Relaxed structures: P63/mmc Zr(0001) on Ia-3 Lu2O3(110)

16 cells of Zr(0001) on 2 of Lu2O3(110), with [5-4-10] along [1-1-1]; the film is strained by +3.9% and −1.6% in the plane and −1.0% along its normal. The learned potential PET-MAD placed the film on the substrate, for up to three pairs of terminations. DFT then relaxed up to 6 Å on each side of the interface, with the rest of the substrate held and the rest of the film rigid, and the same atoms of each slab alone.

The interface (Lu80O120Zr80), relaxed in r2SCAN+rVV10:
280
Lattice="8.8676 0 0 2.9559 16.721 0 0 0 43.2" pbc="T T F"
O 3.718 2.289 7.037
O 0.826 4.126 6.953
O 9.63 10.649 7.037
O 6.737 12.486 6.953
Lu 4.181 0.213 7.183
O 6.438 5.718 7.175
O 2.374 6.754 7.194
Lu 10.093 8.573 7.183
O 3.482 14.079 7.175
O 8.286 15.115 7.194
Lu 1.488 2.146 7.357
Lu 4.46 6.322 7.394
Lu 7.4 10.507 7.357
Lu 10.372 14.682 7.394
O 8.203 1.874 7.544
Lu 7.667 4.028 7.535
O 5.247 10.235 7.544
Lu 4.711 12.388 7.535
O 2.187 0.006 7.577
O 8.099 8.367 7.577
Lu 1.667 5.172 8.625
Lu 7.579 13.532 8.625
O 3.911 5.049 8.936
O 5.08 7.588 8.906
O 9.822 13.41 8.936
O 10.992 15.949 8.906
O 5.077 0.771 8.964
Lu 4.254 2.891 9.04
Lu 7.207 7.018 8.954
O 2.121 9.131 8.964
Lu 10.166 11.251 9.04
Lu 4.251 15.379 8.954
O 1.996 2.998 9.235
O 6.369 3.281 9.203
O 8.43 5.22 9.191
O 7.908 11.359 9.235
O 3.413 11.641 9.203
O 5.474 13.58 9.191
Lu 7.225 1.225 9.299
Lu 4.269 9.585 9.299
O 1.968 6.208 10.633
O 8.15 8.261 10.555
O 7.879 14.569 10.633
O 5.194 16.621 10.555
Lu 4.228 6.411 10.682
Lu 10.139 14.771 10.682
O 8.433 2.232 10.827
O 5.477 10.593 10.827
Lu 7.402 4.191 10.899
Lu 10.34 8.357 10.914
Lu 4.446 12.552 10.899
Lu 7.384 16.717 10.914
O 6.359 6.129 10.974
O 3.403 14.489 10.974
Lu 1.685 1.959 11.127
O 3.935 2.155 11.134
Lu 7.597 10.319 11.127
O 9.847 10.516 11.134
O 6.63 0.071 11.239
O 3.674 8.432 11.239
Lu 7.586 7.177 12.485
Lu 4.63 15.537 12.485
O 6.361 3.132 12.561
O 8.419 5.082 12.646
O 3.927 5.407 12.569
O 3.405 11.492 12.561
O 5.463 13.442 12.646
O 9.839 13.767 12.569
Lu 7.586 1.322 12.725
Lu 1.674 5.503 12.725
Lu 4.63 9.683 12.725
Lu 7.586 13.863 12.725
O 1.985 3.361 12.804
O 7.896 11.721 12.804
O 0.832 0.77 12.889
O 9.7 7.595 12.881
O 6.744 9.131 12.889
O 6.744 15.955 12.881
Lu 4.238 3.274 12.965
Lu 10.15 11.634 12.965
O 3.788 8.356 14.215
O 9.7 16.716 14.215
Lu 7.194 4.319 14.295
O 6.615 6.504 14.3
Lu 4.238 12.679 14.295
O 3.659 14.865 14.3
O 3.659 1.77 14.45
O 9.571 10.13 14.45
Lu 1.478 2.09 14.535
Lu 4.434 6.27 14.535
Lu 7.39 10.451 14.535
Lu 10.346 14.631 14.535
O 8.164 2.41 14.62
O 5.208 10.771 14.62
O 2.252 6.037 14.77
Lu 1.674 8.222 14.775
O 8.164 14.397 14.77
Lu 7.586 16.582 14.775
O 5.079 4.185 14.855
O 10.991 12.545 14.855
Lu 7.586 0.906 16.105
Lu 4.63 9.267 16.105
O 2.123 3.41 16.181
O 8.035 4.946 16.189
O 8.035 11.77 16.181
O 5.079 13.306 16.189
O 0.971 0.819 16.266
Lu 4.238 2.858 16.345
Lu 7.194 7.038 16.345
O 6.883 9.18 16.266
Lu 10.15 11.219 16.345
Lu 4.238 15.399 16.345
O 9.316 7.459 16.424
O 6.361 15.82 16.424
O 5.463 1.048 16.509
O 4.941 7.134 16.501
O 2.507 9.409 16.509
O 10.852 15.495 16.501
Lu 1.282 5.364 16.585
Lu 7.194 13.724 16.585
O 5.208 4.094 17.835
O 2.252 12.454 17.835
O 7.896 2.046 17.92
Lu 1.282 2.229 17.915
O 4.941 10.406 17.92
Lu 7.194 10.589 17.915
O 2.507 6.411 18.07
O 8.419 14.771 18.07
Lu 4.434 0 18.155
O 3.405 1.95 18.24
Lu 7.39 4.18 18.155
Lu 1.478 8.361 18.155
O 9.316 10.31 18.24
Lu 4.434 12.541 18.155
Lu 4.63 6.132 18.395
O 6.883 6.315 18.39
Lu 10.542 14.492 18.395
O 3.927 14.675 18.39
O 9.571 4.267 18.475
O 6.615 12.627 18.475
Lu 4.621 3.006 19.735
Lu 10.556 11.338 19.72
O 0.933 1.235 19.793
O 9.338 7.313 19.816
O 6.907 9.558 19.784
O 6.346 15.689 19.803
O 5.428 0.908 19.917
Lu 7.545 1.325 19.937
O 2.526 9.246 19.878
Lu 4.654 9.654 19.941
Lu 7.596 13.886 19.944
Lu 1.689 5.503 19.957
O 10.833 15.908 20.014
O 6.733 3.42 20.142
O 4.953 7.508 20.117
O 3.795 11.758 20.084
O 9.687 13.286 20.092
O 3.806 4.953 20.169
Lu 7.198 7.44 20.203
Lu 4.217 15.834 20.166
O 0.752 4.182 21.446
O 6.806 12.562 21.445
O 3.583 2.319 21.528
Lu 4.182 0.133 21.567
Lu 10.21 8.485 21.562
O 9.639 10.639 21.559
O 3.656 14.35 21.632
O 6.637 5.934 21.74
Lu 10.338 14.583 21.733
Lu 1.388 2.074 21.751
O 2.285 6.575 21.825
Lu 7.452 10.475 21.766
O 8.182 14.999 21.819
Lu 4.438 6.234 21.933
O 5.292 10.231 21.921
Lu 4.672 12.448 21.915
O 8.093 1.809 21.992
O 2.066 0.018 22.072
Lu 7.515 3.991 22.126
O 8.082 8.378 22.064
Lu 1.589 5.1 23.243
O 9.811 13.278 23.344
Lu 7.551 13.507 23.308
Lu 7.34 7.059 23.488
O 2.291 9.053 23.502
O 3.5 11.642 23.468
Lu 4.195 15.454 23.521
O 10.902 15.731 23.487
O 4.865 0.768 23.575
Lu 7.018 0.951 23.627
Lu 4.065 2.811 23.552
O 3.72 4.923 23.621
O 5.224 7.508 23.59
Lu 10.21 11.16 23.612
O 5.378 13.644 23.65
O 1.815 2.906 23.701
O 6.225 3.163 23.66
Lu 4.367 9.569 23.694
O 7.909 11.377 23.682
O 8.379 5.203 23.847
Zr 10.382 14.209 25.152
Zr 4.24 12.613 25.252
Zr 1.011 2.579 25.595
Zr 2.149 8.202 25.552
Zr 4.621 0.555 25.842
Zr 6.574 3.368 25.804
Zr 5.228 7.153 25.834
Zr 7.544 11.371 25.753
Zr 3.267 5.102 25.917
Zr 8.981 5.705 26.023
Zr 8.076 8.626 26.349
Zr 7.566 14.325 26.507
Zr 4.746 16.367 26.514
Zr 7.611 0.541 26.622
Zr 4.891 9.954 26.704
Zr 10.703 11.197 26.665
Zr 2.866 2.664 28.053
Zr 3.118 14.257 28.143
Zr 8.313 3.674 28.41
Zr 5.172 4.857 28.477
Zr 6.157 13.002 28.512
Zr 5.758 1.806 28.612
Zr 1.927 5.865 28.566
Zr 7.524 6.82 28.609
Zr 10.16 8.971 28.646
Zr 4.365 7.857 28.683
Zr 9.308 12.457 28.681
Zr 0.314 0.69 28.818
Zr 7.132 10.035 28.756
Zr 9.179 15.402 28.804
Zr 6.184 16.27 28.769
Zr 3.645 11.292 28.906
Zr 6.975 0.312 31.173
Zr 3.835 1.357 31.173
Zr 0.694 2.402 31.173
Zr 6.421 3.447 31.173
Zr 3.28 4.492 31.173
Zr 9.008 5.537 31.173
Zr 5.867 6.582 31.173
Zr 2.726 7.627 31.173
Zr 8.453 8.672 31.173
Zr 5.313 9.717 31.173
Zr 2.172 10.762 31.173
Zr 7.899 11.807 31.173
Zr 4.758 12.852 31.173
Zr 10.485 13.898 31.173
Zr 7.345 14.943 31.173
Zr 4.204 15.988 31.173
Zr 8.769 0.644 33.761
Zr 5.629 1.689 33.761
Zr 2.488 2.734 33.761
Zr 8.215 3.78 33.761
Zr 5.074 4.824 33.761
Zr 1.934 5.87 33.761
Zr 7.661 6.915 33.761
Zr 4.52 7.96 33.761
Zr 10.247 9.005 33.761
Zr 7.106 10.05 33.761
Zr 3.966 11.095 33.761
Zr 9.693 12.14 33.761
Zr 6.552 13.185 33.761
Zr 3.412 14.23 33.761
Zr 9.139 15.275 33.761
Zr 5.998 16.32 33.761
Zr 6.949 0.298 36.168
Zr 3.809 1.343 36.168
Zr 0.668 2.388 36.168
Zr 6.395 3.433 36.168
Zr 3.255 4.478 36.168
Zr 8.982 5.523 36.168
Zr 5.841 6.568 36.168
Zr 2.7 7.613 36.168
Zr 8.427 8.658 36.168
Zr 5.287 9.703 36.168
Zr 2.146 10.748 36.168
Zr 7.873 11.793 36.168
Zr 4.732 12.839 36.168
Zr 10.459 13.884 36.168
Zr 7.319 14.929 36.168
Zr 4.178 15.974 36.168

The strained slab of P63/mmc Zr(0001) alone (Zr80), relaxed in r2SCAN+rVV10:
80
Lattice="8.8676 0 0 2.9559 16.721 0 0 0 23.04" pbc="T T F"
Zr 6.874 0.342 6.533
Zr 3.739 1.378 6.528
Zr 0.594 2.429 6.529
Zr 6.326 3.465 6.531
Zr 3.18 4.527 6.532
Zr 8.92 5.562 6.533
Zr 5.769 6.611 6.532
Zr 2.628 7.642 6.525
Zr 8.348 8.702 6.529
Zr 5.216 9.738 6.53
Zr 2.073 10.794 6.533
Zr 7.807 11.828 6.532
Zr 4.657 12.881 6.531
Zr 10.387 13.915 6.529
Zr 7.24 14.976 6.528
Zr 4.109 16.01 6.529
Zr 8.678 0.674 8.929
Zr 5.532 1.717 8.929
Zr 2.397 2.765 8.925
Zr 8.122 3.808 8.925
Zr 4.985 4.854 8.927
Zr 1.842 5.899 8.934
Zr 7.569 6.944 8.93
Zr 4.423 7.987 8.924
Zr 10.156 9.032 8.922
Zr 7.012 10.077 8.928
Zr 3.877 11.124 8.93
Zr 9.601 12.167 8.932
Zr 6.462 13.217 8.925
Zr 3.316 14.259 8.925
Zr 9.045 15.303 8.925
Zr 5.903 16.349 8.928
Zr 6.908 0.331 11.53
Zr 3.767 1.376 11.53
Zr 0.627 2.421 11.53
Zr 6.354 3.466 11.53
Zr 3.213 4.511 11.53
Zr 8.94 5.556 11.53
Zr 5.8 6.601 11.53
Zr 2.659 7.646 11.53
Zr 8.386 8.691 11.53
Zr 5.245 9.736 11.53
Zr 2.105 10.781 11.53
Zr 7.832 11.826 11.53
Zr 4.691 12.872 11.53
Zr 10.418 13.917 11.53
Zr 7.277 14.962 11.53
Zr 4.137 16.007 11.53
Zr 8.702 0.663 14.118
Zr 5.561 1.708 14.118
Zr 2.421 2.753 14.118
Zr 8.148 3.799 14.118
Zr 5.007 4.844 14.118
Zr 1.866 5.889 14.118
Zr 7.593 6.934 14.118
Zr 4.453 7.979 14.118
Zr 10.18 9.024 14.118
Zr 7.039 10.069 14.118
Zr 3.899 11.114 14.118
Zr 9.626 12.159 14.118
Zr 6.485 13.204 14.118
Zr 3.344 14.249 14.118
Zr 9.071 15.294 14.118
Zr 5.931 16.339 14.118
Zr 6.882 0.317 16.525
Zr 3.741 1.362 16.525
Zr 0.601 2.407 16.525
Zr 6.328 3.452 16.525
Zr 3.187 4.497 16.525
Zr 8.914 5.542 16.525
Zr 5.774 6.587 16.525
Zr 2.633 7.632 16.525
Zr 8.36 8.677 16.525
Zr 5.219 9.723 16.525
Zr 2.079 10.768 16.525
Zr 7.806 11.813 16.525
Zr 4.665 12.858 16.525
Zr 10.392 13.903 16.525
Zr 7.252 14.948 16.525
Zr 4.111 15.993 16.525

The interface (Lu80O120Zr80), relaxed in r2SCAN+rVV10:
280
Lattice="8.8676 0 0 2.9559 16.721 0 0 0 43.2" pbc="T T F"
O 4.967 0.748 7.042
O 5.231 7.742 7.044
O 2.011 9.109 7.042
O 11.143 16.103 7.044
Lu 1.667 4.94 7.116
O 3.803 4.956 7.121
Lu 7.579 13.3 7.116
O 9.715 13.316 7.121
O 8.43 5.33 7.21
O 5.474 13.69 7.21
Lu 4.214 2.812 7.308
Lu 7.16 7.018 7.328
Lu 10.126 11.172 7.308
Lu 4.204 15.379 7.328
O 1.951 2.932 7.385
O 6.278 3.157 7.435
O 7.863 11.293 7.385
O 3.322 11.518 7.435
Lu 7.052 1.133 7.488
Lu 4.097 9.493 7.488
Lu 4.241 6.384 8.621
Lu 10.153 14.745 8.621
O 8.125 8.266 8.652
O 5.17 16.627 8.652
O 1.949 6.173 8.783
O 7.861 14.533 8.783
O 8.403 2.188 8.938
Lu 7.43 4.136 8.873
O 5.447 10.548 8.938
Lu 4.474 12.496 8.873
Lu 10.312 8.334 8.956
Lu 7.356 16.694 8.956
O 6.373 6.112 9.051
O 3.417 14.472 9.051
O 6.568 0.085 9.313
Lu 1.635 1.945 9.254
O 3.904 2.103 9.298
O 3.612 8.445 9.313
Lu 7.547 10.306 9.254
O 9.816 10.463 9.298
O 3.954 5.439 10.636
Lu 7.58 7.152 10.615
O 9.866 13.799 10.636
Lu 4.625 15.513 10.615
O 6.369 3.146 10.663
O 3.413 11.507 10.663
Lu 7.564 1.327 10.826
O 8.422 5.077 10.757
Lu 1.678 5.506 10.848
Lu 4.608 9.688 10.826
O 5.466 13.438 10.757
Lu 7.59 13.867 10.848
O 1.973 3.367 10.916
O 7.885 11.727 10.916
O 0.82 0.745 11.013
O 9.675 7.6 10.999
O 6.732 9.106 11.013
O 6.719 15.96 10.999
Lu 4.249 3.291 11.064
Lu 10.161 11.652 11.064
O 3.788 8.356 12.337
O 9.7 16.716 12.337
Lu 7.194 4.319 12.417
O 6.615 6.504 12.422
Lu 4.238 12.679 12.417
O 3.659 14.865 12.422
O 3.659 1.77 12.572
O 9.571 10.13 12.572
Lu 1.478 2.09 12.657
O 8.164 2.41 12.742
Lu 4.434 6.27 12.657
Lu 7.39 10.451 12.657
O 5.208 10.771 12.742
Lu 10.346 14.631 12.657
O 2.252 6.037 12.892
Lu 1.674 8.222 12.897
O 8.164 14.397 12.892
Lu 7.586 16.582 12.897
O 5.079 4.185 12.977
O 10.991 12.545 12.977
Lu 7.586 0.906 14.227
Lu 4.63 9.267 14.227
O 2.123 3.41 14.303
O 8.035 4.946 14.311
O 8.035 11.77 14.303
O 5.079 13.306 14.311
O 0.971 0.819 14.388
O 6.883 9.18 14.388
Lu 4.238 2.858 14.467
Lu 7.194 7.038 14.467
O 9.316 7.459 14.546
Lu 10.15 11.219 14.467
Lu 4.238 15.399 14.467
O 6.361 15.82 14.546
O 5.463 1.048 14.631
O 4.941 7.134 14.623
O 2.507 9.409 14.631
O 10.852 15.495 14.623
Lu 1.282 5.364 14.707
Lu 7.194 13.724 14.707
O 7.896 2.046 16.042
Lu 1.282 2.229 16.037
O 5.208 4.094 15.957
O 4.941 10.406 16.042
Lu 7.194 10.589 16.037
O 2.252 12.454 15.957
O 2.507 6.411 16.192
O 8.419 14.771 16.192
Lu 4.434 0 16.277
Lu 7.39 4.18 16.277
Lu 1.478 8.361 16.277
Lu 4.434 12.541 16.277
O 3.405 1.95 16.362
O 9.316 10.31 16.362
Lu 4.63 6.132 16.517
O 6.883 6.315 16.512
Lu 10.542 14.492 16.517
O 3.927 14.675 16.512
O 9.571 4.267 16.597
O 6.615 12.627 16.597
Lu 4.63 2.997 17.847
Lu 10.542 11.357 17.847
O 0.971 1.226 17.931
O 9.316 7.312 17.924
O 6.883 9.587 17.931
O 6.361 15.672 17.924
O 5.463 0.901 18.008
O 2.507 9.262 18.008
Lu 7.586 1.322 18.087
Lu 1.674 5.503 18.087
Lu 4.63 9.683 18.087
Lu 7.586 13.863 18.087
O 6.744 3.414 18.243
O 4.941 7.541 18.166
O 3.788 11.775 18.243
O 10.852 15.902 18.166
O 3.788 4.951 18.251
Lu 7.194 7.454 18.328
O 9.7 13.311 18.251
Lu 4.238 15.814 18.328
Lu 4.244 0.142 19.634
O 3.67 2.316 19.642
O 0.83 4.164 19.56
Lu 10.125 8.495 19.624
O 9.546 10.672 19.639
O 6.723 12.534 19.576
O 3.648 14.317 19.828
Lu 1.489 2.069 19.896
O 6.602 5.976 19.856
Lu 4.43 6.284 19.889
O 2.259 6.606 19.934
Lu 7.374 10.446 19.884
Lu 10.34 14.649 19.892
O 8.146 14.946 19.99
Lu 7.607 4.051 20.116
Lu 4.617 12.412 20.13
O 8.185 1.843 20.165
O 5.186 10.195 20.15
O 5.088 16.713 20.193
O 8.013 8.357 20.316
Lu 1.717 5.088 21.422
O 5.18 0.783 21.475
O 2.104 9.138 21.485
Lu 7.562 13.448 21.47
Lu 4.351 2.905 21.636
O 3.955 4.995 21.554
O 9.799 13.355 21.586
O 10.986 15.918 21.583
O 5.012 7.566 21.652
Lu 10.151 11.236 21.682
O 2.058 2.968 21.829
O 6.497 3.264 21.823
O 8.439 5.306 21.837
Lu 7.111 7.04 21.836
O 7.893 11.336 21.8
O 3.409 11.635 21.789
Lu 4.247 15.424 21.752
Lu 4.178 9.522 21.933
O 5.44 13.566 21.873
Lu 7.263 1.162 22.066
O 2.029 6.334 23.046
O 2.257 0.101 23.059
Lu 10.147 14.702 23.245
Lu 4.115 6.381 23.282
Lu 10.156 8.245 23.268
Lu 7.327 16.676 23.309
Lu 7.59 4.202 23.425
O 5.375 10.381 23.431
O 7.795 14.53 23.366
O 7.97 8.294 23.457
Lu 4.449 12.51 23.483
O 4.135 2.166 23.617
O 8.526 2.165 23.606
O 9.83 10.402 23.633
O 3.432 14.483 23.574
Lu 1.85 2.039 23.688
O 6.203 5.836 23.658
Lu 7.564 10.428 23.655
O 9.493 16.672 23.798
O 3.412 8.44 24.085
Zr 4.821 9.469 25.388
Zr 7.206 14.088 25.421
Zr 4.944 2.516 25.51
Zr 3.798 15.1 25.594
Zr 7.805 8.04 25.749
Zr 10.413 10.414 25.67
Zr 8.288 2.082 25.854
Zr 5.84 5.533 25.862
Zr 9.373 16.459 25.919
Zr 2.382 7.293 26.09
Zr 2.827 4.304 26.208
Zr 10.127 13.408 26.316
Zr 3.254 0.283 26.439
Zr 8.818 5.043 26.452
Zr 7.511 11.14 26.526
Zr 4.34 12.298 26.545
Zr 4.29 7.331 28.298
Zr 8.369 0.087 28.409
Zr 1.798 2.311 28.358
Zr 9.662 8.593 28.403
Zr 3.477 10.294 28.453
Zr 8.562 14.812 28.502
Zr 5.249 1.183 28.569
Zr 7.634 3.204 28.568
Zr 4.641 4.265 28.566
Zr 7.267 6.422 28.598
Zr 6.556 9.434 28.567
Zr 9.5 11.629 28.627
Zr 5.414 15.596 28.593
Zr 1.646 5.471 28.714
Zr 6.259 12.667 28.694
Zr 2.908 13.793 28.679
Zr 3.422 0.793 31.095
Zr 9.149 1.838 31.095
Zr 6.008 2.883 31.095
Zr 2.868 3.928 31.095
Zr 8.595 4.973 31.095
Zr 5.454 6.018 31.095
Zr 2.313 7.063 31.095
Zr 8.04 8.108 31.095
Zr 4.9 9.153 31.095
Zr 10.627 10.199 31.095
Zr 7.486 11.244 31.095
Zr 4.346 12.289 31.095
Zr 10.072 13.334 31.095
Zr 6.932 14.379 31.095
Zr 3.791 15.424 31.095
Zr 9.518 16.469 31.095
Zr 8.356 0.081 33.684
Zr 5.216 1.126 33.684
Zr 2.075 2.171 33.684
Zr 7.802 3.216 33.684
Zr 4.661 4.261 33.684
Zr 1.521 5.306 33.684
Zr 7.248 6.351 33.684
Zr 4.107 7.396 33.684
Zr 9.834 8.441 33.684
Zr 6.694 9.486 33.684
Zr 3.553 10.531 33.684
Zr 9.28 11.576 33.684
Zr 6.139 12.621 33.684
Zr 2.999 13.666 33.684
Zr 8.726 14.711 33.684
Zr 5.585 15.756 33.684
Zr 3.396 0.779 36.09
Zr 9.123 1.824 36.09
Zr 5.982 2.869 36.09
Zr 2.842 3.914 36.09
Zr 8.569 4.959 36.09
Zr 5.428 6.004 36.09
Zr 2.287 7.05 36.09
Zr 8.014 8.095 36.09
Zr 4.874 9.14 36.09
Zr 10.601 10.185 36.09
Zr 7.46 11.23 36.09
Zr 4.319 12.275 36.09
Zr 10.046 13.32 36.09
Zr 6.906 14.365 36.09
Zr 3.765 15.41 36.09
Zr 9.492 16.455 36.09
